Relaxed point defects in AlSc2Cu3O6 (C2/m)

Each is one defect in a periodic cell, named by the atoms that it adds and removes. Nearby atoms may have rearranged, and its site needn't be the most stable one. Unless it was free, the lattice is the bulk crystal's, which may come from another functional.

Sc in place of one O atom (Al8Cu24O47Sc17, charge +2, atomic moments summing to 0.7 μB), loosely relaxed in r2SCAN:
96
Lattice="-10.7248 0 0.0156 -5.3624 9.2943 0.0078 3.5908 0 -11.3067" pbc="T T T"
Sc 0.895 1.609 -11.284
Sc -7.143 6.217 -11.279
Sc -4.436 7.765 -11.275
Sc -9.83 7.789 -11.134
O -5.333 3.302 -10.351
O -2.822 4.764 -10.358
O -5.523 0.079 -10.285
O -7.957 1.49 -10.302
O 0.071 3.275 -10.322
O -8.19 4.653 -10.347
O -10.74 6.069 -10.343
O -5.287 6.114 -10.3
O -2.567 7.899 -10.32
O -0.166 0.042 -10.231
O -7.866 8.031 -10.137
Cu -2.985 2.134 -8.958
Cu 0.801 0.003 -8.558
Cu -8.579 7.06 -8.562
Cu -5.335 0.012 -8.461
Cu -7.964 1.482 -8.468
Cu -5.347 3.214 -8.522
Cu -0.086 3.234 -8.493
Cu -8.067 4.65 -8.506
Cu -2.65 4.661 -8.531
Cu -10.777 6.077 -8.489
Cu -5.381 6.082 -8.473
Cu -2.565 7.866 -8.48
Sc -7.171 9.273 -8.229
O -5.498 9.28 -6.857
O -2.673 1.357 -6.805
O -7.983 7.987 -6.786
O -5.429 3.187 -6.69
O -0.079 3.204 -6.656
O -7.871 4.528 -6.677
O -2.55 4.641 -6.695
O -8.109 1.391 -6.637
O -10.922 6.077 -6.642
O -5.46 6.085 -6.647
O -2.723 7.897 -6.643
O -10.562 9.271 -6.625
Sc -8.945 6.175 -5.935
Sc -3.571 3.078 -5.742
Al -6.255 4.62 -5.67
Al -0.907 4.644 -5.66
Sc -3.574 6.183 -5.708
Al -3.568 0.002 -5.644
Sc -6.231 1.537 -5.646
Sc -0.887 1.57 -5.601
Sc -8.933 3.099 -5.61
Al -14.196 9.284 -5.579
Sc -11.588 7.717 -5.539
Sc -6.257 7.706 -5.505
O -1.938 0.013 -4.65
O -9.757 1.358 -4.691
O -4.35 1.429 -4.663
O -1.745 3.221 -4.689
O -4.597 4.619 -4.712
O -9.959 4.681 -4.708
O -7.146 6.036 -4.715
O -9.665 7.814 -4.716
O -4.373 7.904 -4.69
O -7.245 0.006 -4.577
O -7.049 3.194 -4.65
O -12.486 6.051 -4.619
Cu -1.873 3.234 -2.86
Cu -4.454 4.6 -2.884
Cu -9.82 4.76 -2.873
Cu -7.268 6.09 -2.881
Cu -9.739 7.802 -2.867
Cu -1.832 0.032 -2.813
Cu -9.828 1.389 -2.848
Cu -4.494 1.459 -2.8
Cu -7.112 3.199 -2.818
Cu -12.539 6.122 -2.785
Cu -4.399 7.943 -2.836
Cu -7.122 0.073 -2.73
O -4.342 4.668 -1.055
O -1.679 0.044 -0.981
O -9.924 1.464 -1.015
O -7.228 3.248 -0.984
O -1.921 3.258 -1.031
O -9.715 4.725 -1.029
O -7.276 6.131 -1.042
O -9.883 7.865 -1.013
O -4.489 7.961 -0.998
O -6.975 0.077 -0.86
O -4.62 1.45 -0.916
O -12.6 6.174 -0.942
Sc -10.763 3.153 -0.078
Sc -5.371 6.264 -0.149
Al -10.659 9.23 -0.084
Al -10.741 0.052 0.005
Sc -8.114 1.618 -0.016
Sc -5.369 3.205 -0.002
Al -8.063 4.704 -0.022
Al -2.707 4.699 -0.027

Sc in place of one O atom (Al8Cu24O47Sc17, charge +4, atomic moments summing to 0.6 μB), loosely relaxed in r2SCAN:
96
Lattice="-10.7248 0 0.0156 -5.3624 9.2943 0.0078 3.5908 0 -11.3067" pbc="T T T"
Sc -1.692 6.203 -11.257
Sc -7.056 3.091 -11.248
O -0.083 0.001 -10.301
O -2.509 1.448 -10.346
O -5.179 3.21 -10.313
O 0.132 3.241 -10.309
O -2.737 4.635 -10.308
O -8.1 4.659 -10.299
O -10.541 6.083 -10.304
O -5.231 6.053 -10.301
O -7.872 7.846 -10.339
O -7.854 1.342 -10.125
O -2.491 7.951 -10.132
Cu -4.686 -0.001 -8.721
Cu -2.641 1.426 -8.516
Cu -8.544 2.319 -8.539
Cu -5.273 3.192 -8.489
Cu -0.038 3.282 -8.487
Cu -2.648 4.577 -8.486
Cu -8.01 4.715 -8.477
Cu -5.4 6.013 -8.479
Cu -10.636 6.103 -8.481
Cu -3.18 6.972 -8.546
Cu -8.001 7.869 -8.508
Cu -5.367 9.293 -8.467
Sc -12.743 9.293 -8.27
O -11.065 9.293 -7.064
O -8.127 1.389 -6.827
O -2.765 7.902 -6.835
O 0.148 -0.001 -6.65
O -2.743 1.391 -6.673
O -5.427 3.214 -6.668
O -0.082 3.23 -6.664
O -2.54 4.626 -6.666
O -7.903 4.667 -6.658
O -10.79 6.08 -6.66
O -5.445 6.063 -6.656
O -8.105 7.903 -6.666
Sc -6.258 1.559 -5.668
Sc -3.57 3.089 -5.656
Al -6.254 4.641 -5.657
Al -0.891 4.652 -5.666
Sc -11.619 7.734 -5.659
Al -3.414 -0.001 -5.583
Al 1.745 -0.001 -5.627
Sc -0.866 1.571 -5.636
Sc -8.949 3.124 -5.632
Sc -8.933 6.206 -5.649
Sc -3.587 6.168 -5.641
Sc -6.228 7.722 -5.629
O -4.415 1.344 -4.754
O -7.081 3.201 -4.698
O -1.713 3.225 -4.656
O -4.603 4.637 -4.663
O -9.965 4.656 -4.655
O -12.444 6.091 -4.691
O -9.777 7.949 -4.745
O -12.678 9.293 -4.71
O -1.853 -0.001 -4.631
O -9.72 1.436 -4.632
O -7.076 6.069 -4.648
O -4.357 7.856 -4.64
Cu -7.168 -0.001 -2.861
Cu -4.45 1.373 -2.887
Cu -7.134 3.213 -2.866
Cu -12.496 6.082 -2.858
Cu -9.812 7.919 -2.879
Cu -1.761 0 -2.811
Cu -9.747 1.382 -2.761
Cu -1.735 3.2 -2.816
Cu -9.792 4.613 -2.825
Cu -4.43 4.681 -2.832
Cu -7.097 6.094 -2.807
Cu -4.384 7.911 -2.77
O -6.973 0 -1.014
O -1.657 -0.001 -0.979
O -4.471 1.421 -1.036
O -7.149 3.248 -1.031
O -1.778 3.188 -0.969
O -9.62 4.599 -0.992
O -4.257 4.694 -1.001
O -12.512 6.046 -1.023
O -7.14 6.107 -0.959
O -9.833 7.872 -1.028
O -9.836 1.345 -0.869
O -4.474 7.949 -0.877
Al -0.096 0 -0.096
Sc -7.913 1.622 -0.083
Sc -5.28 3.12 -0.078
Sc -10.644 6.174 -0.07
Sc -13.276 7.672 -0.075
Al -5.303 0 -0.026
Sc -2.671 1.558 0
Al -13.334 4.639 0.004
Al -7.972 4.655 -0.004
Sc -8.035 7.737 0.009

Sc in place of one O atom (Al8Cu24O47Sc17, charge -2, atomic moments summing to 0.7 μB), loosely relaxed in r2SCAN:
96
Lattice="-10.7248 0 0.0156 -5.3624 9.2943 0.0078 3.5908 0 -11.3067" pbc="T T T"
Sc 0.9 1.618 -11.301
Sc -1.764 6.273 -11.289
Sc -4.514 1.667 -11.115
Sc -1.779 3.191 -11.109
Sc -7.17 6.283 -10.801
O -0.084 0 -10.426
O 0.153 3.313 -10.367
O -5.413 3.363 -10.357
O -5.55 0.008 -10.317
O -7.957 1.507 -10.332
O -8.227 4.548 -10.329
O -2.824 4.822 -10.333
O -10.602 6.17 -10.329
O -5.143 6.167 -10.308
O -2.627 7.949 -10.34
O -8.12 8.17 -10.321
Cu -2.524 1.978 -8.861
Cu -0.463 0.574 -8.565
Cu -5.615 0.144 -8.474
Cu -8.03 1.493 -8.494
Cu -4.762 2.872 -8.527
Cu -0.309 3.074 -8.517
Cu -8.209 4.365 -8.472
Cu -2.691 4.468 -8.492
Cu -5.139 6.048 -8.466
Cu -10.567 6.104 -8.477
Cu -2.651 7.864 -8.501
Sc -8.362 8.864 -8.411
Cu -7.444 6.54 -8.096
O -2.837 1.207 -6.689
O -8.106 1.399 -6.658
O -5.488 3.15 -6.69
O -2.732 7.815 -6.662
O -5.171 9.19 -6.74
O 0.03 3.282 -6.644
O -7.918 4.571 -6.618
O -2.492 4.695 -6.639
O -5.365 5.983 -6.625
O -10.75 6.056 -6.628
O -8.162 7.839 -6.559
O -10.597 9.247 -6.649
Sc -0.891 1.506 -5.98
Sc -3.559 3.017 -5.907
Al -6.225 4.564 -5.662
Sc -11.623 7.703 -5.669
Sc -6.201 7.725 -5.695
Al -3.575 9.252 -5.704
Sc -6.246 1.529 -5.638
Sc -8.948 3.043 -5.574
Al -0.873 4.609 -5.649
Sc -8.934 6.142 -5.567
Sc -3.549 6.122 -5.589
Al -8.926 9.269 -5.478
O -1.725 3.13 -4.785
O -9.796 1.356 -4.707
O -4.572 4.526 -4.675
O -7.026 6.023 -4.695
O -4.372 7.833 -4.678
O -7.221 9.272 -4.67
O -4.397 1.413 -4.625
O -7.06 3.18 -4.604
O -9.974 4.627 -4.586
O -12.391 6.04 -4.603
O -9.783 7.847 -4.589
O -12.659 9.264 -4.65
Cu -1.844 3.15 -2.952
Cu -1.669 0.071 -2.87
Cu -9.856 1.391 -2.864
Cu -7.101 6.054 -2.872
Cu -4.504 7.922 -2.862
Cu -7.164 0.134 -2.825
Cu -4.566 1.562 -2.788
Cu -7.069 3.179 -2.754
Cu -4.486 4.537 -2.832
Cu -9.872 4.819 -2.767
Cu -12.37 6.101 -2.763
Cu -9.969 7.74 -2.768
O -1.91 3.258 -1.125
O -7.191 6.116 -1.063
O -1.64 0.089 -1.047
O -7.024 0.215 -0.987
O -9.886 1.468 -1.017
O -4.351 4.707 -1.001
O -9.723 4.836 -0.954
O -4.583 7.946 -1.042
O -4.635 1.528 -0.93
O -7.215 3.25 -0.913
O -12.516 6.132 -0.931
O -10.006 7.828 -0.944
Sc -10.735 3.201 -0.169
Sc -13.412 7.831 -0.17
Al -5.332 0.017 -0.098
Sc -8.057 7.789 -0.112
Al -10.755 0.073 -0.013
Al -13.403 4.7 -0.043
Al -8.062 4.729 -0.019

Sc in place of one O atom (Al8Cu24O47Sc17, charge -4, atomic moments summing to 0.7 μB), loosely relaxed in r2SCAN:
96
Lattice="-10.7248 0 0.0156 -5.3624 9.2943 0.0078 3.5908 0 -11.3067" pbc="T T T"
Al -1.798 0.102 -11.296
Sc -1.775 6.276 -11.292
Sc -4.501 1.667 -11.052
Sc -1.791 3.213 -11.07
Sc -7.189 6.304 -10.796
O -0.052 0.03 -10.42
O 0.169 3.316 -10.369
O -5.429 3.395 -10.351
O -7.961 1.519 -10.34
O -8.229 4.549 -10.33
O -2.839 4.886 -10.342
O -10.616 6.168 -10.32
O -5.155 6.193 -10.316
O -2.645 7.964 -10.347
O -8.178 8.132 -10.291
O -10.95 9.276 -10.347
Cu -2.548 1.881 -9.032
Cu -0.531 0.442 -8.552
Cu -5.638 0.267 -8.481
Cu -7.991 1.505 -8.496
Cu -4.767 2.754 -8.529
Cu -0.469 2.962 -8.514
Cu -2.685 4.189 -8.5
Cu -8.171 4.399 -8.464
Cu -10.547 6.103 -8.47
Cu -5.156 6.06 -8.473
Cu -2.638 7.902 -8.503
Sc -8.443 8.887 -8.362
Cu -7.446 6.589 -8.127
O -2.843 1.14 -6.67
O -8.071 1.4 -6.653
O -5.495 3.148 -6.676
O 0.075 3.287 -6.652
O -2.709 7.819 -6.66
O -5.105 9.206 -6.731
O -7.901 4.562 -6.595
O -2.47 4.77 -6.636
O -5.328 5.962 -6.626
O -10.72 6.059 -6.618
O -10.599 9.225 -6.617
O -8.2 7.802 -6.53
Sc -0.887 1.504 -6.032
Sc -3.521 3.018 -6.032
Sc -6.19 7.722 -5.794
Al -6.203 4.558 -5.653
Al -0.861 4.607 -5.668
Sc -11.609 7.7 -5.667
Al -3.551 9.251 -5.694
Sc -6.213 1.525 -5.622
Sc -8.934 3.032 -5.584
Sc -3.533 6.109 -5.565
Sc -8.911 6.129 -5.534
Al -8.916 9.252 -5.444
O -1.719 3.12 -4.824
O -9.78 1.356 -4.706
O -4.551 4.509 -4.681
O -6.989 6.031 -4.701
O -4.374 7.834 -4.692
O -7.186 9.244 -4.68
O -4.37 1.417 -4.621
O -7.046 3.179 -4.587
O -9.97 4.614 -4.578
O -12.362 6.041 -4.585
O -12.651 9.261 -4.637
O -9.777 7.838 -4.54
Cu -1.861 3.144 -2.983
Cu -1.648 0.07 -2.882
Cu -9.851 1.393 -2.866
Cu -7.093 6.075 -2.882
Cu -4.505 7.922 -2.878
Cu -7.192 0.103 -2.808
Cu -4.513 1.595 -2.785
Cu -4.459 4.524 -2.839
Cu -9.872 4.825 -2.764
Cu -12.358 6.116 -2.75
Cu -7.077 3.197 -2.74
Cu -10.006 7.779 -2.719
O -1.646 0.101 -1.06
O -1.894 3.278 -1.148
O -7.214 6.146 -1.08
O -4.611 7.943 -1.064
O -7.053 0.215 -0.979
O -9.896 1.481 -1.027
O -4.341 4.727 -1.012
O -9.73 4.859 -0.955
O -4.626 1.552 -0.938
O -7.231 3.271 -0.905
O -12.522 6.134 -0.924
O -10.049 7.887 -0.896
Sc -10.722 3.205 -0.163
Sc -13.429 7.842 -0.168
Sc -8.083 7.816 -0.116
Al -0.04 0.081 -0.045
Sc -2.706 1.641 -0.012
Al -13.409 4.702 -0.039
Al -8.061 4.748 -0.012

Sc in place of one Cu atom (Al8Cu23O48Sc17, charge +2), loosely relaxed in r2SCAN:
96
Lattice="-10.7248 0 0.0156 -5.3624 9.2943 0.0078 3.5908 0 -11.3067" pbc="T T T"
Al -1.786 0.02 -11.294
Al -9.819 4.671 -11.281
Sc -1.768 6.21 -11.295
Sc -7.137 3.122 -11.208
O -5.496 0.029 -10.285
O -0.125 0.027 -10.281
O -2.604 1.449 -10.306
O -5.254 3.234 -10.286
O 0.077 3.24 -10.313
O -2.807 4.649 -10.295
O -8.176 4.692 -10.284
O -10.643 6.102 -10.286
O -5.276 6.088 -10.303
O -7.959 7.89 -10.293
O -7.972 1.39 -10.158
O -2.617 7.956 -10.152
Cu -5.221 0.03 -8.483
Cu -0.108 0.021 -8.465
Sc -8.02 0.307 -8.461
Cu -2.671 1.487 -8.473
Cu -5.266 3.251 -8.458
Cu -0.075 3.254 -8.492
Cu -2.67 4.559 -8.472
Cu -8.034 4.789 -8.467
Cu -10.747 6.09 -8.46
Cu -5.314 6.092 -8.473
Cu -2.711 6.961 -8.475
Cu -8.031 7.856 -8.463
O -8.09 1.398 -6.77
O -2.722 7.962 -6.801
O -5.215 0.033 -6.666
O 0.156 0.033 -6.663
O -0.088 3.238 -6.664
O -7.888 4.697 -6.65
O -2.735 1.451 -6.64
O -5.419 3.244 -6.636
O -2.534 4.653 -6.649
O -10.79 6.091 -6.631
O -5.423 6.106 -6.648
O -8.104 7.891 -6.632
Al -3.555 0.024 -5.651
Sc -8.933 3.131 -5.726
Al -6.247 4.675 -5.653
Al -8.94 0.032 -5.599
Sc -6.235 1.585 -5.61
Sc -0.889 1.587 -5.608
Sc -3.569 3.118 -5.62
Al -11.606 4.668 -5.631
Sc -8.929 6.212 -5.605
Sc -3.575 6.215 -5.648
Sc -11.594 7.762 -5.634
Sc -6.252 7.763 -5.627
O -7.295 0.015 -4.675
O -4.393 1.435 -4.651
O -9.715 1.466 -4.661
O -7.091 3.243 -4.678
O -4.599 4.688 -4.652
O -12.44 6.108 -4.657
O -4.359 7.899 -4.665
O -1.914 0.022 -4.642
O -1.705 3.258 -4.639
O -9.954 4.641 -4.649
O -7.057 6.096 -4.642
O -9.76 7.906 -4.649
Cu -7.158 0.01 -2.833
Cu -1.775 0.015 -2.809
Cu -4.463 1.426 -2.818
Cu -9.828 1.485 -2.813
Cu -7.178 3.249 -2.84
Cu -1.756 3.246 -2.803
Cu -9.827 4.615 -2.81
Cu -4.466 4.708 -2.821
Cu -12.534 6.103 -2.819
Cu -7.126 6.1 -2.807
Cu -9.829 7.908 -2.812
Cu -4.463 7.888 -2.819
O -7.016 0.019 -1
O -1.636 0.013 -0.968
O -4.536 1.432 -0.984
O -9.938 1.462 -0.965
O -1.842 3.238 -0.965
O -7.228 3.254 -1.005
O -9.703 4.639 -0.97
O -4.333 4.685 -0.99
O -12.6 6.091 -0.986
O -7.216 6.104 -0.969
O -9.897 7.903 -0.976
O -4.569 7.894 -0.971
Al -10.717 0.028 -0.028
Sc -8.039 1.583 -0.034
Sc -2.691 1.581 -0.024
Sc -5.365 3.116 -0.023
Al -8.048 4.663 0.006
Sc -10.733 6.214 -0.019
Sc -13.398 7.758 0.003
Sc -8.061 7.761 0.004

Sc in place of one Cu atom (Al8Cu23O48Sc17, charge +1, atomic moments summing to 0.7 μB), loosely relaxed in r2SCAN:
96
Lattice="-10.7248 0 0.0156 -5.3624 9.2943 0.0078 3.5908 0 -11.3067" pbc="T T T"
Sc 0.902 1.574 -11.286
Sc -1.772 6.22 -11.262
Sc -4.471 7.772 -11.283
Sc -7.141 3.114 -11.211
O -5.471 0.024 -10.316
O -0.164 0.017 -10.297
O -2.604 1.453 -10.315
O -5.255 3.237 -10.293
O 0.065 3.251 -10.311
O -2.812 4.634 -10.303
O -8.179 4.691 -10.285
O -10.636 6.103 -10.287
O -5.277 6.084 -10.304
O -7.964 7.886 -10.301
O -7.959 1.418 -10.204
O -2.609 7.967 -10.167
Cu -5.214 0.03 -8.489
Cu -0.112 0.018 -8.459
Sc -8.021 0.342 -8.463
Cu -2.669 1.466 -8.473
Cu -5.265 3.24 -8.462
Cu -0.077 3.244 -8.487
Cu -2.671 4.557 -8.472
Cu -8.033 4.778 -8.466
Cu -10.765 6.097 -8.461
Cu -5.298 6.101 -8.472
Cu -2.71 6.955 -8.476
Cu -8.031 7.881 -8.463
O -2.724 7.973 -6.786
O -5.176 0.018 -6.651
O -8.106 1.422 -6.723
O -0.086 3.239 -6.657
O 0.131 0.026 -6.631
O -2.735 1.454 -6.632
O -5.406 3.253 -6.638
O -2.529 4.634 -6.642
O -7.887 4.694 -6.648
O -10.79 6.086 -6.63
O -5.433 6.105 -6.646
O -8.1 7.887 -6.626
Sc -6.237 1.576 -5.658
Sc -8.928 3.119 -5.721
Sc -3.57 6.225 -5.688
Al -8.94 0.032 -5.598
Al -3.555 0.022 -5.644
Sc -0.889 1.579 -5.615
Sc -3.567 3.115 -5.597
Al -11.605 4.664 -5.623
Al -6.244 4.675 -5.646
Sc -8.925 6.214 -5.605
Sc -11.593 7.772 -5.649
Sc -6.25 7.767 -5.625
O -7.285 0.018 -4.673
O -9.722 1.464 -4.651
O -7.078 3.236 -4.684
O -4.593 4.699 -4.655
O -12.445 6.111 -4.668
O -4.352 7.887 -4.663
O -1.924 0.021 -4.634
O -4.401 1.436 -4.648
O -1.701 3.255 -4.627
O -9.954 4.644 -4.648
O -7.06 6.09 -4.634
O -9.758 7.893 -4.644
Cu -7.142 0.013 -2.837
Cu -1.791 0.015 -2.804
Cu -4.464 1.431 -2.818
Cu -9.827 1.49 -2.813
Cu -7.175 3.245 -2.85
Cu -1.757 3.244 -2.793
Cu -9.828 4.615 -2.81
Cu -4.465 4.724 -2.821
Cu -12.541 6.106 -2.828
Cu -7.119 6.104 -2.798
Cu -9.829 7.898 -2.812
Cu -4.463 7.867 -2.819
O -7.007 0.019 -1.007
O -1.646 0.016 -0.968
O -4.53 1.435 -0.988
O -9.933 1.463 -0.974
O -1.854 3.234 -0.959
O -7.232 3.254 -1.016
O -9.704 4.642 -0.972
O -4.338 4.697 -0.988
O -12.598 6.088 -0.993
O -7.214 6.11 -0.959
O -9.898 7.891 -0.98
O -4.576 7.887 -0.975
Al -10.717 0.032 -0.027
Al -5.376 0.019 0.005
Sc -8.04 1.577 -0.026
Sc -5.366 3.115 -0.045
Al -13.413 4.673 0.02
Al -8.049 4.662 -0.002
Sc -10.736 6.215 -0.019
Sc -13.401 7.764 0.002

Al in place of one O atom (Al9Cu24O47Sc16, charge +1), loosely relaxed in r2SCAN:
96
Lattice="-10.7248 0 0.0156 -5.3624 9.2943 0.0078 3.5908 0 -11.3067" pbc="T T T"
Al -4.448 4.69 -11.281
Sc -7.115 6.221 -11.274
Sc -4.488 7.779 -11.286
Sc -4.401 1.63 -11.195
Sc -7.123 3.127 -11.216
Sc -1.759 3.14 -11.237
O -0.119 0.027 -10.305
O -7.97 1.399 -10.292
O -2.52 1.468 -10.302
O -5.255 3.297 -10.278
O 0.116 3.283 -10.286
O -8.2 4.701 -10.272
O -2.757 4.78 -10.349
O -5.263 6.112 -10.292
O -10.76 6.251 -10.302
O -2.496 7.833 -10.315
O -7.962 7.902 -10.342
Al -11.646 7.577 -9.209
Cu -5.147 0.236 -8.718
Cu 0.022 0.014 -8.469
Cu -2.769 1.394 -8.476
Cu -5.343 3.053 -8.461
Cu -2.607 4.827 -8.494
Cu -5.279 6.104 -8.456
Cu -8.138 7.895 -8.502
Cu -8.012 1.39 -8.449
Cu 0.037 3.157 -8.448
Cu -8.074 4.655 -8.436
Cu -10.485 5.667 -8.418
Cu -3.189 7.76 -8.444
O -5.183 0.117 -6.71
O -2.526 4.677 -6.657
O -8.16 7.836 -6.664
O 0.122 0.032 -6.637
O -8.108 1.393 -6.621
O -2.712 1.403 -6.641
O -5.461 3.184 -6.639
O -0.08 3.159 -6.62
O -7.904 4.638 -6.618
O -10.69 5.922 -6.59
O -5.403 6.033 -6.637
O -2.918 7.841 -6.607
Sc -11.616 7.734 -6.043
Sc -3.571 3.088 -5.749
Sc -6.27 7.723 -5.745
Al -8.959 9.29 -5.66
Sc -6.239 1.505 -5.568
Sc -0.9 1.53 -5.554
Sc -8.921 3.07 -5.649
Al -6.253 4.618 -5.65
Al -0.881 4.621 -5.618
Al -3.588 9.28 -5.605
Sc -8.952 6.188 -5.513
Sc -3.56 6.191 -5.514
O -4.61 4.592 -4.651
O -12.378 6.109 -4.679
O -7.04 6.064 -4.66
O -9.847 7.888 -4.709
O -12.63 9.206 -4.678
O -7.315 9.231 -4.655
O -9.734 1.408 -4.582
O -4.352 1.445 -4.641
O -7.077 3.211 -4.619
O -1.746 3.232 -4.644
O -9.959 4.569 -4.579
O -4.471 7.877 -4.614
Cu -7.181 6.083 -2.854
Cu -9.909 7.894 -2.867
Cu -4.424 1.47 -2.819
Cu -7.144 3.224 -2.789
Cu -1.788 3.228 -2.816
Cu -9.837 4.598 -2.767
Cu -4.434 4.568 -2.842
Cu -12.44 6.118 -2.848
Cu -4.488 7.974 -2.806
Cu -12.493 9.269 -2.847
Cu -7.207 9.268 -2.836
Cu -9.749 1.434 -2.743
O -1.687 0.018 -1.01
O -7.01 0.1 -1.004
O -4.528 1.475 -0.986
O -1.819 3.237 -0.976
O -4.264 4.632 -1.015
O -12.58 6.071 -0.995
O -7.306 6.117 -1.034
O -9.906 7.901 -1.006
O -4.521 8.002 -0.962
O -9.84 1.418 -0.873
O -7.198 3.269 -0.945
O -9.701 4.654 -0.942
Sc -5.394 6.181 -0.338
Sc -13.311 7.783 -0.17
Al -0.1 0.07 -0.096
Al -5.347 0.045 -0.009
Sc -2.701 1.593 -0.001
Al -13.376 4.65 -0.008

Al in place of one O atom (Al9Cu24O47Sc16, charge +3), loosely relaxed in r2SCAN:
96
Lattice="-10.7248 0 0.0156 -5.3624 9.2943 0.0078 3.5908 0 -11.3067" pbc="T T T"
Al -1.777 0.021 -11.287
Al -4.458 4.675 -11.28
Sc -7.131 3.099 -11.212
Sc -1.755 3.126 -11.193
Sc -7.122 6.185 -11.219
O -0.14 0.002 -10.289
O -7.965 1.359 -10.31
O -2.604 1.441 -10.287
O -5.238 3.228 -10.281
O 0.121 3.265 -10.281
O -8.216 4.655 -10.264
O -2.769 4.763 -10.339
O -5.261 6.088 -10.277
O -10.787 6.328 -10.26
O -2.459 7.845 -10.279
O -8.025 7.879 -10.35
Al -11.546 7.781 -9.404
Cu -5.084 0.268 -8.554
Cu -8.007 1.386 -8.463
Cu -2.738 1.417 -8.467
Cu -5.318 3.112 -8.46
Cu -2.646 4.747 -8.49
Cu -5.274 6.114 -8.451
Cu -8.157 7.885 -8.505
Cu -5.333 9.285 -8.462
Cu 0.059 3.209 -8.45
Cu -8.096 4.643 -8.436
Cu -10.593 5.811 -8.419
Cu -3.051 7.824 -8.437
O 0.149 0.019 -6.656
O -2.743 1.415 -6.651
O -2.533 4.66 -6.661
O -8.146 7.852 -6.669
O -5.209 0.029 -6.648
O -8.106 1.417 -6.636
O -5.434 3.201 -6.648
O -0.068 3.206 -6.636
O -7.903 4.643 -6.63
O -10.771 6.035 -6.619
O -5.406 6.054 -6.642
O -2.785 7.857 -6.635
Sc -3.566 3.092 -5.668
Sc -6.261 7.737 -5.711
Sc -11.604 7.75 -5.678
Al 1.787 0.002 -5.644
Sc -6.241 1.541 -5.614
Sc -0.888 1.543 -5.601
Sc -8.926 3.09 -5.622
Al -6.248 4.635 -5.649
Al -0.888 4.635 -5.637
Sc -8.929 6.19 -5.583
Sc -3.57 6.188 -5.58
Al -8.945 9.288 -5.642
O -1.719 3.223 -4.651
O -7.049 6.076 -4.666
O -7.298 9.263 -4.672
O -9.743 1.418 -4.61
O -4.371 1.432 -4.631
O -7.067 3.224 -4.637
O -9.967 4.627 -4.607
O -4.606 4.622 -4.644
O -12.414 6.076 -4.642
O -9.77 7.868 -4.639
O -4.418 7.879 -4.647
O -12.649 9.271 -4.648
Cu -7.202 6.095 -2.856
Cu -7.242 9.25 -2.855
Cu -7.15 0.055 -2.844
Cu -9.754 1.43 -2.775
Cu -4.464 1.451 -2.803
Cu -7.133 3.227 -2.811
Cu -1.769 3.197 -2.826
Cu -9.846 4.631 -2.777
Cu -4.429 4.59 -2.829
Cu -12.473 6.016 -2.823
Cu -9.829 7.859 -2.809
Cu -4.465 7.961 -2.829
O -7 0.082 -1.014
O -4.562 1.46 -0.958
O -1.817 3.178 -0.986
O -7.181 3.274 -0.966
O -4.263 4.624 -0.989
O -12.571 5.994 -0.983
O -7.311 6.106 -1.028
O -9.933 7.865 -0.965
O -4.541 7.989 -0.971
O -7.1 9.27 -1.019
O -9.86 1.397 -0.907
O -9.707 4.63 -0.934
Sc -5.412 6.148 -0.332
Sc -13.286 7.727 -0.305
Al -0.154 0.073 -0.188
Sc -2.721 1.563 -0.001
Sc -7.985 1.652 -0.05
Al -2.635 4.576 -0.047
Sc -8.122 7.751 0.004

Al in place of one O atom (Al9Cu24O47Sc16, charge -1), loosely relaxed in r2SCAN:
96
Lattice="-10.7248 0 0.0156 -5.3624 9.2943 0.0078 3.5908 0 -11.3067" pbc="T T T"
Sc 0.876 1.516 -11.156
Sc -7.183 6.164 -11.163
Sc -1.784 6.167 -11.171
Sc -4.492 1.493 -10.9
O -10.586 6.037 -10.401
O -2.737 7.864 -10.398
O -7.916 1.373 -10.316
O -2.476 1.431 -10.313
O 0.02 3.209 -10.309
O -5.394 3.315 -10.31
O -8.193 4.556 -10.3
O -2.834 4.59 -10.306
O -5.273 6.08 -10.318
O -8.084 7.863 -10.346
O -5.524 9.193 -10.307
Al -11.021 8.73 -9.189
Cu -0.04 0.01 -8.491
Cu -7.773 1.328 -8.467
Cu -2.407 1.456 -8.467
Cu -0.093 3.144 -8.483
Cu -5.52 3.347 -8.461
Cu -7.99 4.585 -8.475
Cu -2.669 4.66 -8.484
Cu -5.337 6.028 -8.485
Cu -10.894 6.456 -8.514
Cu -2.402 7.752 -8.499
Cu -8.294 7.923 -8.513
Cu -4.752 1.133 -8.106
O 0.137 0.037 -6.671
O -0.083 3.172 -6.652
O -2.533 4.655 -6.659
O -10.708 5.953 -6.653
O -5.41 6.033 -6.656
O -8.178 7.863 -6.664
O -8.039 1.385 -6.626
O -2.716 1.427 -6.63
O -5.468 3.202 -6.599
O -7.887 4.643 -6.642
O -2.861 7.835 -6.65
O -5.189 0.116 -6.465
Sc -11.605 7.727 -5.961
Sc -6.269 7.725 -5.793
Sc -8.915 3.068 -5.725
Sc -3.569 3.108 -5.693
Al -11.593 4.634 -5.654
Al -3.573 9.271 -5.658
Sc -0.881 1.54 -5.579
Al -6.26 4.638 -5.628
Sc -8.956 6.177 -5.583
Sc -3.557 6.208 -5.578
Al -8.935 9.272 -5.568
Sc -6.255 1.516 -5.422
O -1.715 3.238 -4.655
O -12.387 6.089 -4.702
O -7.048 6.085 -4.668
O -4.471 7.873 -4.687
O -7.28 9.237 -4.67
O -9.719 1.414 -4.637
O -4.296 1.479 -4.586
O -7.118 3.247 -4.594
O -9.953 4.57 -4.643
O -4.61 4.632 -4.648
O -9.784 7.833 -4.645
O -12.671 9.203 -4.634
Cu -12.43 6.034 -2.874
Cu -4.576 7.806 -2.878
Cu -7.185 9.289 -2.855
Cu -7.191 0.013 -2.811
Cu -9.721 1.42 -2.788
Cu -4.385 1.426 -2.783
Cu -7.26 3.165 -2.762
Cu -1.811 3.189 -2.824
Cu -9.846 4.602 -2.822
Cu -4.488 4.652 -2.828
Cu -7.112 6.047 -2.834
Cu -9.931 7.809 -2.826
O -4.649 7.811 -1.06
O -1.722 0.04 -1.048
O -7.07 0.078 -0.973
O -4.508 1.367 -0.981
O -1.923 3.141 -0.993
O -4.355 4.636 -1.013
O -9.733 4.682 -1.004
O -12.525 5.952 -1.045
O -7.215 6.005 -1.006
O -10.019 7.822 -0.996
O -9.839 1.342 -0.94
O -7.323 3.142 -0.926
Sc -13.433 7.68 -0.345
Sc -10.734 3.06 -0.123
Sc -5.408 3.062 -0.133
Sc -8.099 7.699 -0.138
Al -5.458 9.249 -0.14
Al -8.083 4.626 -0.009
Al -2.703 4.591 -0.013
Al -10.769 9.268 0
